Relaxed surfaces of GeCu3 (P63/mmc)

Miller indices refer to the conventional cell with roughly a = 4.0 Å, c = 7.3 Å. A slab's termination, or an adsorbate's site, needn't be the most stable one. Unless it was free, the lattice is the bulk crystal's, which may come from another functional.

A (10-11) slab (18 Cu and 6 Ge atoms), relaxed in r2SCAN with the first 10 atoms held:
24
Lattice="4.0891 0 0 2.0445 8.1406 0 0 0 23.1637" pbc="T T F"
Cu 4.089 1.785 9.716
Cu 2.045 0.194 10.259
Cu 4.089 4.007 10.79
Cu 2.045 6.71 10.785
Ge 2.045 2.383 11.316
Ge 4.089 6.196 11.848
Cu 4.089 1.869 12.379
Cu 2.045 4.571 12.374
Cu 2.045 0.244 12.905
Cu 2.045 6.794 13.447
Cu 4.089 1.416 7.359
Cu 2.045 0.092 7.726
Ge 4.089 3.797 8.11
Cu 2.045 2.406 8.397
Ge 2.045 7.283 8.409
Cu 4.089 6.051 9.11
Cu 2.045 4.601 9.417
Cu 4.089 3.977 13.747
Cu 2.045 2.527 14.054
Ge 4.089 1.296 14.755
Cu 4.089 6.172 14.767
Ge 2.045 4.781 15.054
Cu 2.045 0.346 15.437
Cu 2.045 7.163 15.804

A (10-11) slab (18 Cu and 6 Ge atoms), relaxed in r2SCAN with the first 12 atoms held:
24
Lattice="4.0891 0 0 2.0445 8.1406 0 0 0 23.1637" pbc="T T F"
Cu 4.089 1.416 6.109
Cu 2.045 0.092 6.476
Ge 4.089 3.797 6.86
Cu 2.045 2.406 7.147
Ge 2.045 7.283 7.159
Cu 4.089 6.051 7.86
Cu 2.045 4.601 8.167
Cu 4.089 1.785 8.466
Cu 2.045 0.194 9.009
Cu 4.089 4.007 9.54
Cu 2.045 6.71 9.535
Ge 2.045 2.383 10.066
Ge 4.089 6.156 10.775
Cu 4.089 1.632 11.135
Cu 2.045 4.642 11.052
Cu 2.045 0.327 11.64
Cu 2.044 7.128 11.962
Cu 4.09 3.953 12.386
Cu 2.045 2.582 12.798
Cu 4.089 6.241 13.334
Ge 4.089 1.399 13.571
Ge 2.045 4.864 13.679
Cu 2.045 0.383 14.173
Cu 2.044 7.185 14.403

A (10-11) slab with H added as an adsorbate (36 Cu, 12 Ge and 1 H atoms), relaxed in r2SCAN with the first 24 atoms held:
49
Lattice="8.1782 0 0 2.0445 8.1406 0 0 0 23.1637" pbc="T T F"
Cu 4.089 1.416 6.109
Cu 8.178 1.416 6.109
Cu 2.045 0.092 6.476
Cu 6.134 0.092 6.476
Ge 4.089 3.797 6.86
Ge 8.178 3.797 6.86
Cu 2.045 2.406 7.147
Cu 6.134 2.406 7.147
Ge 2.045 7.283 7.159
Ge 6.134 7.283 7.159
Cu 4.089 6.051 7.86
Cu 8.178 6.051 7.86
Cu 2.045 4.601 8.167
Cu 6.134 4.601 8.167
Cu 4.089 1.785 8.466
Cu 8.178 1.785 8.466
Cu 2.045 0.194 9.009
Cu 6.134 0.194 9.009
Cu 4.089 4.007 9.54
Cu 8.178 4.007 9.54
Cu 2.045 6.71 9.535
Cu 6.134 6.71 9.535
Ge 2.045 2.383 10.066
Ge 6.134 2.383 10.066
Ge 4.1 6.166 10.757
Ge 8.169 6.177 10.758
Cu 6.136 4.635 11.062
Cu 2.04 4.66 11.061
Cu 4.094 1.72 11.179
Cu 8.176 1.694 11.17
Cu 2.078 0.327 11.594
Cu 6.105 0.354 11.628
Cu 2.044 7.244 11.91
Cu 6.14 7.107 11.962
Cu 4.07 4.011 12.498
Cu 8.197 4 12.505
Cu 2.047 2.6 12.661
Cu 6.13 2.637 12.769
Cu 4.064 6.313 13.325
Cu 8.208 6.31 13.329
Ge 4.091 1.543 13.635
Ge 8.179 1.558 13.63
Ge 6.132 4.962 13.653
Ge 2.049 4.896 13.82
Cu 2.048 0.479 14.112
Cu 6.135 0.474 14.136
Cu 2.048 7.314 14.327
Cu 6.133 7.294 14.373
H 2.05 4.215 15.208

A (10-11) slab with CH3 added as an adsorbate (1 C, 36 Cu, 12 Ge and 3 H atoms), relaxed in r2SCAN with the first 24 atoms held:
52
Lattice="8.1782 0 0 2.0445 8.1406 0 0 0 23.1637" pbc="T T F"
Cu 4.089 1.416 6.109
Cu 8.178 1.416 6.109
Cu 2.045 0.092 6.476
Cu 6.134 0.092 6.476
Ge 4.089 3.797 6.86
Ge 8.178 3.797 6.86
Cu 2.045 2.406 7.147
Cu 6.134 2.406 7.147
Ge 2.045 7.283 7.159
Ge 6.134 7.283 7.159
Cu 4.089 6.051 7.86
Cu 8.178 6.051 7.86
Cu 2.045 4.601 8.167
Cu 6.134 4.601 8.167
Cu 4.089 1.785 8.466
Cu 8.178 1.785 8.466
Cu 2.045 0.194 9.009
Cu 6.134 0.194 9.009
Cu 4.089 4.007 9.54
Cu 8.178 4.007 9.54
Cu 2.045 6.71 9.535
Cu 6.134 6.71 9.535
Ge 2.045 2.383 10.066
Ge 6.134 2.383 10.066
Ge 4.099 6.163 10.763
Ge 8.17 6.171 10.767
Cu 6.135 4.633 11.065
Cu 2.04 4.658 11.051
Cu 4.093 1.719 11.172
Cu 8.177 1.692 11.164
Cu 2.074 0.33 11.598
Cu 6.107 0.353 11.63
Cu 2.044 7.226 11.909
Cu 6.139 7.108 11.962
Cu 4.065 4.013 12.506
Cu 8.202 4.001 12.515
Cu 2.05 2.609 12.673
Cu 6.128 2.636 12.769
Cu 4.059 6.309 13.331
Cu 8.213 6.306 13.336
Ge 4.091 1.521 13.616
Ge 8.18 1.555 13.614
Ge 6.131 4.959 13.656
Ge 2.05 4.877 13.879
Cu 2.048 0.475 14.12
Cu 6.136 0.471 14.143
Cu 2.048 7.319 14.316
Cu 6.135 7.286 14.377
C 2.046 4.179 15.748
H 1.15 3.582 15.908
H 2.932 3.566 15.906
H 2.055 5.026 16.433
